Relaxed structures from a DFT study of the reaction PCl3(g) → PCl2* + Cl* (dissociative adsorption) at the two atoms of one dimer (bare Si and bare Si) on otherwise Cl-covered Si(001)-2×1

They can include metastable forms, forms that only their symmetry keeps from distorting, and reference structures, such as a clean host or a free molecule. Many lattices were held, and may come from another functional. Learned potentials proposed many of the starting structures, and made any amorphous part.

A slab (17 Cl, 32 H, 1 P and 112 Si atoms), relaxed in r2SCAN+rVV10 with the first 64 atoms held:
162
Lattice="15.3748 0 0 0 15.3748 0 0 0 27.5" pbc="T T F"
H 1.922 0.789 6
H 5.766 0.789 6
H 9.609 0.789 6
H 13.453 0.789 6
H 1.922 3.055 6
H 5.766 3.055 6
H 9.609 3.055 6
H 13.453 3.055 6
H 1.922 4.633 6
H 5.766 4.633 6
H 9.609 4.633 6
H 13.453 4.633 6
H 1.922 6.899 6
H 5.766 6.899 6
H 9.609 6.899 6
H 13.453 6.899 6
H 1.922 8.476 6
H 5.766 8.476 6
H 9.609 8.476 6
H 13.453 8.476 6
H 1.922 10.742 6
H 5.766 10.742 6
H 9.609 10.742 6
H 13.453 10.742 6
H 1.922 12.32 6
H 5.766 12.32 6
H 9.609 12.32 6
H 13.453 12.32 6
H 1.922 14.586 6
H 5.766 14.586 6
H 9.609 14.586 6
H 13.453 14.586 6
Si 1.922 1.922 6.968
Si 5.766 1.922 6.968
Si 9.609 1.922 6.968
Si 13.453 1.922 6.968
Si 1.922 5.766 6.968
Si 5.766 5.766 6.968
Si 9.609 5.766 6.968
Si 13.453 5.766 6.968
Si 1.922 9.609 6.968
Si 5.766 9.609 6.968
Si 9.609 9.609 6.968
Si 13.453 9.609 6.968
Si 1.922 13.453 6.968
Si 5.766 13.453 6.968
Si 9.609 13.453 6.968
Si 13.453 13.453 6.968
Si 0 1.922 8.327
Si 3.844 1.922 8.327
Si 7.687 1.922 8.327
Si 11.531 1.922 8.327
Si 0 5.766 8.327
Si 3.844 5.766 8.327
Si 7.687 5.766 8.327
Si 11.531 5.766 8.327
Si 0 9.609 8.327
Si 3.844 9.609 8.327
Si 7.687 9.609 8.327
Si 11.531 9.609 8.327
Si 0 13.453 8.327
Si 3.844 13.453 8.327
Si 7.687 13.453 8.327
Si 11.531 13.453 8.327
Si 3.876 0 9.685
Si 7.66 0 9.684
Si 11.561 0 9.684
Si 15.345 0 9.682
Si 3.872 3.843 9.683
Si 7.657 3.842 9.68
Si 11.562 3.843 9.683
Si 15.338 3.845 9.686
Si 3.873 7.687 9.682
Si 7.664 7.687 9.683
Si 11.565 7.687 9.683
Si 15.341 7.687 9.683
Si 3.872 11.531 9.682
Si 7.655 11.533 9.678
Si 11.564 11.533 9.68
Si 15.339 11.53 9.685
Si 9.608 11.538 10.949
Si 1.923 0 10.961
Si 9.611 0.001 10.968
Si 1.919 3.843 10.96
Si 9.608 3.841 10.957
Si 1.921 7.687 10.959
Si 9.614 7.686 10.963
Si 1.92 11.531 10.96
Si 5.77 0 11.119
Si 13.455 0.001 11.115
Si 5.767 3.842 11.113
Si 13.446 3.853 11.128
Si 5.769 7.687 11.109
Si 13.454 7.686 11.122
Si 5.766 11.533 11.113
Si 13.448 11.523 11.125
Si 1.922 1.922 12.282
Si 9.613 1.925 12.285
Si 1.918 5.765 12.281
Si 9.641 5.759 12.28
Si 1.919 9.608 12.28
Si 9.639 9.62 12.266
Si 1.923 13.452 12.281
Si 9.614 13.45 12.284
Si 5.771 1.924 12.516
Si 13.455 1.922 12.511
Si 5.766 5.767 12.506
Si 13.428 5.775 12.534
Si 5.765 9.608 12.505
Si 13.431 9.601 12.527
Si 5.769 13.451 12.515
Si 13.455 13.453 12.509
Si 7.79 5.744 13.742
Si 7.793 9.623 13.729
Si 0.094 1.922 13.764
Si 3.753 1.922 13.759
Si 7.785 1.924 13.771
Si 11.444 1.929 13.764
Si 0.087 5.767 13.761
Si 3.751 5.764 13.756
Si 11.419 5.85 13.808
Si 11.419 9.53 13.789
Si 0.087 9.605 13.757
Si 3.751 9.611 13.758
Si 0.094 13.453 13.761
Si 3.752 13.452 13.762
Si 7.785 13.452 13.767
Si 11.445 13.45 13.764
Si 8.615 7.686 14.767
Si 10.853 11.5 14.944
Si 0.715 -0.001 14.974
Si 3.134 0 14.971
Si 8.409 0 14.978
Si 10.827 0.002 14.971
Si 0.714 3.847 14.972
Si 3.132 3.844 14.968
Si 8.433 3.845 14.973
Si 10.852 3.873 14.957
Si 0.713 7.687 14.973
Si 3.133 7.687 14.965
Si 0.708 11.527 14.967
Si 3.127 11.53 14.971
Si 8.437 11.524 14.952
Si 10.95 7.703 15.238
Cl 3.847 0.001 16.902
Cl 0.023 3.843 16.912
Cl 3.846 3.846 16.901
Cl 7.732 3.891 16.917
Cl 11.547 3.85 16.903
Cl -0.001 7.688 16.907
Cl 3.88 7.686 16.892
Cl 7.757 7.686 16.902
Cl -0.001 11.53 16.901
Cl 3.833 11.527 16.907
Cl 7.749 11.461 16.905
Cl 11.529 11.493 16.903
Cl 0.02 15.372 16.912
Cl 7.713 15.371 16.917
Cl 11.534 15.372 16.905
P 9.589 8.493 17.976
Cl 10.31 6.773 18.746
Cl 8.499 9.151 19.608

A slab (17 Cl, 32 H, 1 P and 112 Si atoms), relaxed in r2SCAN+rVV10 with the first 64 atoms held:
162
Lattice="15.3748 0 0 0 15.3748 0 0 0 27.5" pbc="T T F"
H 1.922 0.789 6
H 5.766 0.789 6
H 9.609 0.789 6
H 13.453 0.789 6
H 1.922 3.055 6
H 5.766 3.055 6
H 9.609 3.055 6
H 13.453 3.055 6
H 1.922 4.633 6
H 5.766 4.633 6
H 9.609 4.633 6
H 13.453 4.633 6
H 1.922 6.899 6
H 5.766 6.899 6
H 9.609 6.899 6
H 13.453 6.899 6
H 1.922 8.476 6
H 5.766 8.476 6
H 9.609 8.476 6
H 13.453 8.476 6
H 1.922 10.742 6
H 5.766 10.742 6
H 9.609 10.742 6
H 13.453 10.742 6
H 1.922 12.32 6
H 5.766 12.32 6
H 9.609 12.32 6
H 13.453 12.32 6
H 1.922 14.586 6
H 5.766 14.586 6
H 9.609 14.586 6
H 13.453 14.586 6
Si 1.922 1.922 6.968
Si 5.766 1.922 6.968
Si 9.609 1.922 6.968
Si 13.453 1.922 6.968
Si 1.922 5.766 6.968
Si 5.766 5.766 6.968
Si 9.609 5.766 6.968
Si 13.453 5.766 6.968
Si 1.922 9.609 6.968
Si 5.766 9.609 6.968
Si 9.609 9.609 6.968
Si 13.453 9.609 6.968
Si 1.922 13.453 6.968
Si 5.766 13.453 6.968
Si 9.609 13.453 6.968
Si 13.453 13.453 6.968
Si 0 1.922 8.327
Si 3.844 1.922 8.327
Si 7.687 1.922 8.327
Si 11.531 1.922 8.327
Si 0 5.766 8.327
Si 3.844 5.766 8.327
Si 7.687 5.766 8.327
Si 11.531 5.766 8.327
Si 0 9.609 8.327
Si 3.844 9.609 8.327
Si 7.687 9.609 8.327
Si 11.531 9.609 8.327
Si 0 13.453 8.327
Si 3.844 13.453 8.327
Si 7.687 13.453 8.327
Si 11.531 13.453 8.327
Si 3.87 -0.001 9.682
Si 7.645 0 9.673
Si 11.561 0 9.678
Si 15.347 0.001 9.679
Si 3.875 3.844 9.682
Si 7.664 3.847 9.687
Si 11.565 3.844 9.684
Si 15.342 3.847 9.687
Si 3.875 7.688 9.683
Si 7.666 7.684 9.69
Si 11.564 7.687 9.685
Si 15.343 7.686 9.688
Si 3.872 11.531 9.683
Si 7.651 11.531 9.677
Si 11.561 11.531 9.681
Si 15.343 11.529 9.684
Si 9.603 11.529 10.948
Si 9.598 15.373 10.937
Si 1.92 0 10.964
Si 1.923 3.845 10.962
Si 9.619 3.851 10.97
Si 1.924 7.688 10.964
Si 9.621 7.679 10.975
Si 1.92 11.53 10.962
Si 13.456 0.002 11.107
Si 5.767 3.844 11.113
Si 13.45 3.852 11.127
Si 5.768 7.689 11.116
Si 13.45 7.683 11.127
Si 5.764 11.531 11.115
Si 13.451 11.526 11.117
Si 5.76 15.373 11.113
Si 1.919 1.923 12.285
Si 9.598 1.91 12.258
Si 1.929 5.765 12.286
Si 9.65 5.762 12.316
Si 1.923 9.61 12.286
Si 9.607 9.615 12.275
Si 1.918 13.452 12.284
Si 9.592 13.456 12.254
Si 5.76 1.92 12.507
Si 13.456 1.92 12.506
Si 5.772 5.766 12.509
Si 13.443 5.77 12.543
Si 5.77 9.611 12.513
Si 13.443 9.605 12.522
Si 5.762 13.452 12.511
Si 13.458 13.456 12.5
Si 7.776 1.914 13.746
Si 11.428 1.908 13.724
Si 7.794 5.766 13.747
Si 11.427 13.464 13.71
Si 0.09 1.923 13.766
Si 3.749 1.923 13.763
Si 0.099 5.767 13.766
Si 3.76 5.762 13.766
Si 0.09 9.61 13.765
Si 3.756 9.615 13.764
Si 7.788 9.611 13.761
Si 11.417 9.601 13.764
Si 0.089 13.453 13.766
Si 3.748 13.452 13.762
Si 7.78 13.451 13.755
Si 11.452 5.775 13.859
Si 10.828 11.558 14.937
Si 0.712 0 14.977
Si 3.131 0 14.972
Si 0.711 3.845 14.978
Si 3.131 3.843 14.98
Si 8.382 3.837 14.955
Si 10.795 3.79 14.976
Si 0.734 7.69 14.966
Si 3.144 7.689 14.967
Si 8.368 7.683 14.988
Si 0.709 11.531 14.977
Si 3.128 11.533 14.977
Si 8.409 11.534 14.971
Si 8.401 15.373 14.964
Si 10.819 15.366 14.951
Si 10.806 7.718 15.066
Cl 7.414 7.622 16.81
Cl 11.61 11.703 16.836
Cl 0.018 0 16.914
Cl 3.845 0 16.902
Cl 7.697 0 16.897
Cl 11.393 3.465 16.916
Cl 3.824 3.841 16.916
Cl 7.667 3.828 16.884
Cl 15.371 3.852 16.908
Cl 0.11 7.694 16.926
Cl 3.796 7.687 16.917
Cl 0.01 11.526 16.912
Cl 3.827 11.537 16.912
Cl 7.71 11.528 16.907
Cl 11.551 15.311 16.87
P 11.92 8.242 17.048
Cl 12.346 6.395 17.83
Cl 10.323 8.819 18.212

A slab (17 Cl, 32 H, 1 P and 112 Si atoms), relaxed in r2SCAN+rVV10 with the first 64 atoms held:
162
Lattice="15.3748 0 0 0 15.3748 0 0 0 27.5" pbc="T T F"
H 1.922 0.789 6
H 5.766 0.789 6
H 9.609 0.789 6
H 13.453 0.789 6
H 1.922 3.055 6
H 5.766 3.055 6
H 9.609 3.055 6
H 13.453 3.055 6
H 1.922 4.633 6
H 5.766 4.633 6
H 9.609 4.633 6
H 13.453 4.633 6
H 1.922 6.899 6
H 5.766 6.899 6
H 9.609 6.899 6
H 13.453 6.899 6
H 1.922 8.476 6
H 5.766 8.476 6
H 9.609 8.476 6
H 13.453 8.476 6
H 1.922 10.742 6
H 5.766 10.742 6
H 9.609 10.742 6
H 13.453 10.742 6
H 1.922 12.32 6
H 5.766 12.32 6
H 9.609 12.32 6
H 13.453 12.32 6
H 1.922 14.586 6
H 5.766 14.586 6
H 9.609 14.586 6
H 13.453 14.586 6
Si 1.922 1.922 6.968
Si 5.766 1.922 6.968
Si 9.609 1.922 6.968
Si 13.453 1.922 6.968
Si 1.922 5.766 6.968
Si 5.766 5.766 6.968
Si 9.609 5.766 6.968
Si 13.453 5.766 6.968
Si 1.922 9.609 6.968
Si 5.766 9.609 6.968
Si 9.609 9.609 6.968
Si 13.453 9.609 6.968
Si 1.922 13.453 6.968
Si 5.766 13.453 6.968
Si 9.609 13.453 6.968
Si 13.453 13.453 6.968
Si 0 1.922 8.327
Si 3.844 1.922 8.327
Si 7.687 1.922 8.327
Si 11.531 1.922 8.327
Si 0 5.766 8.327
Si 3.844 5.766 8.327
Si 7.687 5.766 8.327
Si 11.531 5.766 8.327
Si 0 9.609 8.327
Si 3.844 9.609 8.327
Si 7.687 9.609 8.327
Si 11.531 9.609 8.327
Si 0 13.453 8.327
Si 3.844 13.453 8.327
Si 7.687 13.453 8.327
Si 11.531 13.453 8.327
Si 3.877 0 9.685
Si 7.66 0 9.684
Si 11.561 0 9.684
Si 15.346 0 9.682
Si 3.872 3.843 9.682
Si 7.655 3.841 9.678
Si 11.564 3.842 9.68
Si 15.339 3.845 9.686
Si 3.873 7.688 9.682
Si 7.664 7.688 9.683
Si 11.565 7.688 9.683
Si 15.341 7.688 9.683
Si 3.872 11.531 9.683
Si 7.657 11.532 9.679
Si 11.562 11.532 9.683
Si 15.337 11.529 9.687
Si 9.608 3.837 10.948
Si 1.923 0 10.961
Si 9.611 0 10.967
Si 1.92 3.844 10.96
Si 1.92 7.688 10.959
Si 9.614 7.689 10.964
Si 1.919 11.531 10.96
Si 9.608 11.533 10.956
Si 5.77 0 11.119
Si 13.455 -0.001 11.114
Si 5.766 3.843 11.113
Si 13.448 3.852 11.125
Si 5.769 7.688 11.11
Si 13.455 7.689 11.121
Si 5.767 11.533 11.113
Si 13.446 11.521 11.128
Si 1.923 1.922 12.281
Si 9.614 1.926 12.283
Si 1.918 5.767 12.28
Si 9.64 5.755 12.266
Si 1.918 9.609 12.281
Si 9.642 9.617 12.28
Si 1.922 13.452 12.283
Si 9.613 13.45 12.283
Si 5.769 1.925 12.515
Si 13.455 1.921 12.51
Si 5.765 5.767 12.505
Si 13.43 5.775 12.527
Si 5.767 9.608 12.507
Si 13.428 9.6 12.534
Si 5.77 13.451 12.515
Si 13.454 13.452 12.511
Si 7.794 5.751 13.73
Si 7.791 9.632 13.743
Si 0.094 1.921 13.761
Si 3.752 1.923 13.762
Si 7.785 1.925 13.767
Si 11.445 1.926 13.764
Si 0.086 5.769 13.758
Si 3.751 5.765 13.758
Si 11.418 5.847 13.789
Si 11.419 9.525 13.808
Si 0.086 9.607 13.761
Si 3.751 9.612 13.756
Si 11.443 13.447 13.763
Si 0.093 13.452 13.764
Si 3.753 13.454 13.76
Si 7.786 13.45 13.769
Si 8.617 7.689 14.767
Si 10.853 3.875 14.945
Si 0.714 0 14.974
Si 3.133 0 14.972
Si 8.406 0.001 14.974
Si 10.825 -0.001 14.971
Si 0.709 3.847 14.968
Si 3.128 3.845 14.971
Si 8.438 3.851 14.955
Si 0.713 7.687 14.974
Si 3.134 7.689 14.964
Si 0.713 11.527 14.972
Si 3.132 11.532 14.969
Si 8.434 11.531 14.973
Si 10.853 11.503 14.956
Si 10.951 7.673 15.241
Cl 0.017 0 16.911
Cl 3.843 0 16.904
Cl 7.701 0.005 16.91
Cl 11.529 0.003 16.906
Cl 0.002 3.842 16.903
Cl 3.837 3.848 16.906
Cl 7.754 3.917 16.909
Cl 11.529 3.881 16.904
Cl 0.003 7.686 16.91
Cl 3.883 7.692 16.89
Cl 7.762 7.69 16.901
Cl 0.026 11.529 16.914
Cl 3.84 11.531 16.904
Cl 7.732 11.486 16.915
Cl 11.553 11.533 16.9
P 9.606 6.91 17.978
Cl 10.313 8.644 18.727
Cl 8.521 6.265 19.621

A slab (17 Cl, 32 H, 1 P and 112 Si atoms), relaxed in r2SCAN+rVV10 with the first 64 atoms held:
162
Lattice="15.3748 0 0 0 15.3748 0 0 0 27.5" pbc="T T F"
H 1.922 0.789 6
H 5.766 0.789 6
H 9.609 0.789 6
H 13.453 0.789 6
H 1.922 3.055 6
H 5.766 3.055 6
H 9.609 3.055 6
H 13.453 3.055 6
H 1.922 4.633 6
H 5.766 4.633 6
H 9.609 4.633 6
H 13.453 4.633 6
H 1.922 6.899 6
H 5.766 6.899 6
H 9.609 6.899 6
H 13.453 6.899 6
H 1.922 8.476 6
H 5.766 8.476 6
H 9.609 8.476 6
H 13.453 8.476 6
H 1.922 10.742 6
H 5.766 10.742 6
H 9.609 10.742 6
H 13.453 10.742 6
H 1.922 12.32 6
H 5.766 12.32 6
H 9.609 12.32 6
H 13.453 12.32 6
H 1.922 14.586 6
H 5.766 14.586 6
H 9.609 14.586 6
H 13.453 14.586 6
Si 1.922 1.922 6.968
Si 5.766 1.922 6.968
Si 9.609 1.922 6.968
Si 13.453 1.922 6.968
Si 1.922 5.766 6.968
Si 5.766 5.766 6.968
Si 9.609 5.766 6.968
Si 13.453 5.766 6.968
Si 1.922 9.609 6.968
Si 5.766 9.609 6.968
Si 9.609 9.609 6.968
Si 13.453 9.609 6.968
Si 1.922 13.453 6.968
Si 5.766 13.453 6.968
Si 9.609 13.453 6.968
Si 13.453 13.453 6.968
Si 0 1.922 8.327
Si 3.844 1.922 8.327
Si 7.687 1.922 8.327
Si 11.531 1.922 8.327
Si 0 5.766 8.327
Si 3.844 5.766 8.327
Si 7.687 5.766 8.327
Si 11.531 5.766 8.327
Si 0 9.609 8.327
Si 3.844 9.609 8.327
Si 7.687 9.609 8.327
Si 11.531 9.609 8.327
Si 0 13.453 8.327
Si 3.844 13.453 8.327
Si 7.687 13.453 8.327
Si 11.531 13.453 8.327
Si 3.871 0 9.683
Si 7.645 0 9.672
Si 11.562 0 9.678
Si 15.347 0 9.68
Si 3.873 3.843 9.682
Si 7.66 3.843 9.678
Si 11.568 3.844 9.681
Si 15.339 3.847 9.688
Si 3.878 7.687 9.685
Si 7.664 7.687 9.689
Si 11.555 7.687 9.691
Si 15.341 7.687 9.689
Si 3.873 11.531 9.682
Si 7.659 11.532 9.677
Si 11.568 11.53 9.681
Si 15.339 11.528 9.689
Si 9.598 0 10.934
Si 9.615 11.528 10.949
Si 1.92 -0.001 10.965
Si 1.918 3.843 10.962
Si 9.616 3.847 10.95
Si 1.922 7.687 10.962
Si 9.611 7.687 10.986
Si 1.919 11.53 10.962
Si 5.761 0 11.114
Si 13.457 0 11.109
Si 5.769 3.84 11.105
Si 13.448 3.86 11.134
Si 5.77 7.687 11.119
Si 13.446 7.688 11.13
Si 5.769 11.533 11.106
Si 13.448 11.516 11.135
Si 9.593 1.916 12.247
Si 9.594 13.459 12.247
Si 1.919 1.922 12.286
Si 1.92 5.765 12.283
Si 9.589 5.751 12.297
Si 1.92 9.608 12.285
Si 9.585 9.624 12.295
Si 1.92 13.451 12.287
Si 5.764 1.923 12.505
Si 13.456 1.922 12.506
Si 5.797 5.751 12.5
Si 5.796 9.622 12.502
Si 5.763 13.451 12.505
Si 13.454 13.453 12.506
Si 13.442 5.787 12.555
Si 13.441 9.589 12.555
Si 7.781 1.927 13.746
Si 11.421 1.908 13.711
Si 3.777 5.75 13.727
Si 3.776 9.625 13.73
Si 7.781 13.446 13.743
Si 11.42 13.466 13.713
Si 0.09 1.924 13.769
Si 3.752 1.92 13.761
Si 0.104 5.775 13.791
Si 7.786 5.825 13.784
Si 11.407 5.763 13.813
Si 7.785 9.543 13.787
Si 0.102 9.598 13.791
Si 11.404 9.614 13.808
Si 0.089 13.45 13.768
Si 3.752 13.454 13.764
Si 10.454 7.69 14.841
Si 8.39 -0.001 14.949
Si 10.804 0 14.945
Si 3.221 7.687 14.924
Si 0.709 -0.001 14.975
Si 3.128 0 14.975
Si 0.725 3.843 14.98
Si 3.143 3.848 14.965
Si 10.81 3.798 14.954
Si 8.379 3.857 14.959
Si 0.812 7.687 14.985
Si 0.722 11.531 14.979
Si 3.139 11.527 14.969
Si 8.373 11.516 14.957
Si 10.805 11.575 14.955
Si 8.092 7.683 15.223
Cl 11.707 3.621 16.811
Cl 4.012 7.687 16.827
Cl 11.704 11.736 16.812
Cl 3.822 0.003 16.913
Cl 7.687 0 16.885
Cl 7.651 3.788 16.895
Cl 0.052 3.85 16.928
Cl 3.845 3.857 16.9
Cl 0.048 11.524 16.927
Cl 3.823 11.522 16.911
Cl 7.616 11.599 16.882
Cl 11.511 15.373 16.879
Cl 15.373 15.371 16.908
Cl 0.365 7.681 17.004
P 10.775 7.715 17.14
Cl 12.654 7.777 17.831
Cl 9.945 6.133 18.022
Cl 9.854 9.258 18.003

A slab (17 Cl, 32 H, 1 P and 112 Si atoms), relaxed in r2SCAN+rVV10 with the first 64 atoms held:
162
Lattice="15.3748 0 0 0 15.3748 0 0 0 27.5" pbc="T T F"
H 1.922 0.789 6
H 5.766 0.789 6
H 9.609 0.789 6
H 13.453 0.789 6
H 1.922 3.055 6
H 5.766 3.055 6
H 9.609 3.055 6
H 13.453 3.055 6
H 1.922 4.633 6
H 5.766 4.633 6
H 9.609 4.633 6
H 13.453 4.633 6
H 1.922 6.899 6
H 5.766 6.899 6
H 9.609 6.899 6
H 13.453 6.899 6
H 1.922 8.476 6
H 5.766 8.476 6
H 9.609 8.476 6
H 13.453 8.476 6
H 1.922 10.742 6
H 5.766 10.742 6
H 9.609 10.742 6
H 13.453 10.742 6
H 1.922 12.32 6
H 5.766 12.32 6
H 9.609 12.32 6
H 13.453 12.32 6
H 1.922 14.586 6
H 5.766 14.586 6
H 9.609 14.586 6
H 13.453 14.586 6
Si 1.922 1.922 6.968
Si 5.766 1.922 6.968
Si 9.609 1.922 6.968
Si 13.453 1.922 6.968
Si 1.922 5.766 6.968
Si 5.766 5.766 6.968
Si 9.609 5.766 6.968
Si 13.453 5.766 6.968
Si 1.922 9.609 6.968
Si 5.766 9.609 6.968
Si 9.609 9.609 6.968
Si 13.453 9.609 6.968
Si 1.922 13.453 6.968
Si 5.766 13.453 6.968
Si 9.609 13.453 6.968
Si 13.453 13.453 6.968
Si 0 1.922 8.327
Si 3.844 1.922 8.327
Si 7.687 1.922 8.327
Si 11.531 1.922 8.327
Si 0 5.766 8.327
Si 3.844 5.766 8.327
Si 7.687 5.766 8.327
Si 11.531 5.766 8.327
Si 0 9.609 8.327
Si 3.844 9.609 8.327
Si 7.687 9.609 8.327
Si 11.531 9.609 8.327
Si 0 13.453 8.327
Si 3.844 13.453 8.327
Si 7.687 13.453 8.327
Si 11.531 13.453 8.327
Si 3.87 0 9.683
Si 7.645 0 9.671
Si 11.561 0 9.678
Si 15.346 0 9.679
Si 3.873 3.844 9.682
Si 7.659 3.843 9.678
Si 11.567 3.844 9.681
Si 15.339 3.847 9.688
Si 3.878 7.687 9.685
Si 7.663 7.687 9.689
Si 11.555 7.687 9.691
Si 15.341 7.688 9.689
Si 3.873 11.531 9.682
Si 7.659 11.531 9.677
Si 11.567 11.531 9.681
Si 15.339 11.528 9.688
Si 9.615 3.846 10.95
Si 9.615 11.527 10.95
Si 9.597 15.373 10.934
Si 1.919 0.001 10.964
Si 1.918 3.845 10.961
Si 1.922 7.688 10.961
Si 9.611 7.687 10.985
Si 1.919 11.531 10.961
Si 5.761 0 11.113
Si 13.456 0 11.108
Si 5.768 3.841 11.106
Si 13.447 3.859 11.134
Si 5.77 7.688 11.119
Si 13.446 7.688 11.129
Si 5.769 11.534 11.106
Si 13.447 11.515 11.133
Si 9.591 1.915 12.247
Si 9.592 13.457 12.249
Si 1.919 1.924 12.285
Si 9.585 5.75 12.296
Si 1.919 5.766 12.283
Si 1.92 9.61 12.285
Si 9.586 9.624 12.295
Si 1.919 13.452 12.284
Si 5.762 1.923 12.504
Si 13.453 1.922 12.504
Si 5.795 5.752 12.501
Si 5.796 9.623 12.502
Si 5.763 13.452 12.505
Si 13.454 13.453 12.504
Si 13.439 5.786 12.553
Si 13.439 9.589 12.554
Si 7.779 1.928 13.745
Si 11.419 1.907 13.71
Si 3.775 5.751 13.729
Si 3.776 9.624 13.729
Si 7.779 13.446 13.747
Si 11.42 13.467 13.712
Si 0.087 1.925 13.766
Si 3.751 1.921 13.762
Si 0.1 5.776 13.788
Si 7.784 5.828 13.786
Si 11.404 5.762 13.809
Si 7.786 9.545 13.786
Si 0.1 9.6 13.79
Si 11.404 9.614 13.809
Si 0.088 13.451 13.766
Si 3.751 13.455 13.761
Si 10.451 7.688 14.837
Si 10.804 0 14.944
Si 3.216 7.688 14.924
Si 0.707 0.001 14.973
Si 3.127 0.001 14.974
Si 8.39 0 14.95
Si 0.722 3.844 14.977
Si 3.14 3.85 14.966
Si 10.807 3.797 14.952
Si 8.375 3.858 14.959
Si 0.809 7.687 14.981
Si 0.723 11.532 14.977
Si 3.14 11.527 14.965
Si 8.377 11.515 14.96
Si 10.808 11.576 14.955
Si 8.091 7.687 15.228
Cl 11.714 3.62 16.804
Cl 3.987 7.688 16.835
Cl 11.703 11.74 16.814
Cl 3.823 0.001 16.912
Cl 7.691 0.003 16.888
Cl 15.365 0.002 16.903
Cl 0.051 3.85 16.926
Cl 7.633 3.783 16.89
Cl 3.833 3.861 16.904
Cl 0.049 11.527 16.925
Cl 3.838 11.522 16.901
Cl 7.646 11.587 16.895
Cl 11.508 15.37 16.879
Cl 0.365 7.685 17.001
P 10.777 7.679 17.133
Cl 12.662 7.678 17.806
Cl 9.908 6.111 18.001
Cl 9.904 9.235 18.02
